Relaxed crystal structures

KSr3NbO6 (R-3c), relaxed in r2SCAN:
{"group": "R-3c", "cell": {"a": 9.709, "c": 12.366}, "sites": [["K", "6a", 0, 0, 0.25], ["Nb", "6b", 0, 0, 0], ["Sr", "18e", 0.3544, 0, 0.25], ["O", "36f", 0.1842, 0.0284, 0.0916]]}

KY2NbO6 (Pnnm), relaxed in r2SCAN:
{"group": "Pnnm", "cell": {"a": 5.568, "b": 5.998, "c": 8.696}, "sites": [["K", "2a", 0, 0, 0], ["Y", "4f", 0, 0.5, 0.2095], ["Nb", "2b", 0, 0, 0.5], ["O", "4g", 0.1893, 0.3545, 0], ["O", "8h", 0.145, 0.1998, 0.3354]]}

RbKYNbO5 (P4/nmm), relaxed in r2SCAN:
{"group": "P4/nmm", "origin": 2, "cell": {"a": 5.703, "c": 9.003}, "sites": [["Y", "2a", 0.75, 0.25, 0], ["Rb", "2b", 0.75, 0.25, 0.5], ["Nb", "2c", 0.25, 0.25, 0.2156], ["K", "2c", 0.25, 0.25, 0.7189], ["O", "2c", 0.25, 0.25, 0.4239], ["O", "8j", 0.0215, 0.0215, 0.1479]]}

CsKLaNbO5 (P4/nmm), relaxed in r2SCAN:
{"group": "P4/nmm", "origin": 2, "cell": {"a": 5.983, "c": 8.955}, "sites": [["La", "2a", 0.75, 0.25, 0], ["Cs", "2b", 0.75, 0.25, 0.5], ["Nb", "2c", 0.25, 0.25, 0.2225], ["K", "2c", 0.25, 0.25, 0.7285], ["O", "2c", 0.25, 0.25, 0.4292], ["O", "8j", 0.0289, 0.0289, 0.1578]]}

KBaCaNbO5 (P4/nmm), relaxed in r2SCAN:
{"group": "P4/nmm", "origin": 2, "cell": {"a": 6.101, "c": 7.596}, "sites": [["Ca", "2a", 0.75, 0.25, 0], ["Ba", "2b", 0.75, 0.25, 0.5], ["Nb", "2c", 0.25, 0.25, 0.2543], ["K", "2c", 0.25, 0.25, 0.8328], ["O", "2c", 0.25, 0.25, 0.4991], ["O", "8j", 0.0327, 0.0327, 0.1902]]}

NaBaCaNbO5 (P4/nmm), relaxed in r2SCAN:
{"group": "P4/nmm", "origin": 2, "cell": {"a": 5.83, "c": 7.641}, "sites": [["Ca", "2a", 0.75, 0.25, 0], ["Ba", "2b", 0.75, 0.25, 0.5], ["Nb", "2c", 0.25, 0.25, 0.2451], ["Na", "2c", 0.25, 0.25, 0.7826], ["O", "2c", 0.25, 0.25, 0.4898], ["O", "8j", 0.0203, 0.0203, 0.1906]]}

RbKSmNbO5 (P4/nmm), relaxed in r2SCAN:
{"group": "P4/nmm", "origin": 2, "cell": {"a": 5.793, "c": 8.964}, "sites": [["Sm", "2a", 0.75, 0.25, 0], ["Rb", "2b", 0.75, 0.25, 0.5], ["Nb", "2c", 0.25, 0.25, 0.2197], ["K", "2c", 0.25, 0.25, 0.7215], ["O", "2c", 0.25, 0.25, 0.4281], ["O", "8j", 0.0241, 0.0241, 0.1525]]}

Rb2K2Lu4Nb2O13 (C2/c), relaxed in r2SCAN:
{"group": "C2/c", "cell": {"a": 24.89, "b": 5.548, "c": 10.975, "beta": 113.41}, "sites": [["Rb", "8f", 0.2457, 0.0702, 0.1313], ["K", "8f", 0.1661, 0.4387, 0.5174], ["Lu", "8f", 0.0549, 0.4617, 0.6608], ["Lu", "8f", 0.0562, 0.0508, 0.9425], ["Nb", "8f", 0.1354, 0.0446, 0.2663], ["O", "4e", 0, 0.7411, 0.25], ["O", "8f", 0.0005, 0.252, 0.478], ["O", "8f", 0.0832, 0.2315, 0.3207], ["O", "8f", 0.1157, 0.1798, 0.6217], ["O", "8f", 0.1193, 0.2872, 0.1254], ["O", "8f", 0.1217, 0.2201, 0.8643], ["O", "8f", 0.2162, 0.0873, 0.3604]]}

RbKTbNbO5 (P4/nmm), relaxed in r2SCAN:
{"group": "P4/nmm", "origin": 2, "cell": {"a": 5.714, "c": 9.002}, "sites": [["Tb", "2a", 0.75, 0.25, 0], ["Rb", "2b", 0.75, 0.25, 0.5], ["Nb", "2c", 0.25, 0.25, 0.2161], ["K", "2c", 0.25, 0.25, 0.7194], ["O", "2c", 0.25, 0.25, 0.4244], ["O", "8j", 0.0219, 0.0219, 0.1484]]}

RbKLaNbO5 (P4/nmm), relaxed in HSE06:
{"group": "P4/nmm", "origin": 2, "cell": {"a": 5.926, "c": 8.938}, "sites": [["La", "2a", 0.75, 0.25, 0], ["Rb", "2b", 0.75, 0.25, 0.5], ["Nb", "2c", 0.25, 0.25, 0.2248], ["K", "2c", 0.25, 0.25, 0.7263], ["O", "2c", 0.25, 0.25, 0.4316], ["O", "8j", 0.0292, 0.0292, 0.1584]]}
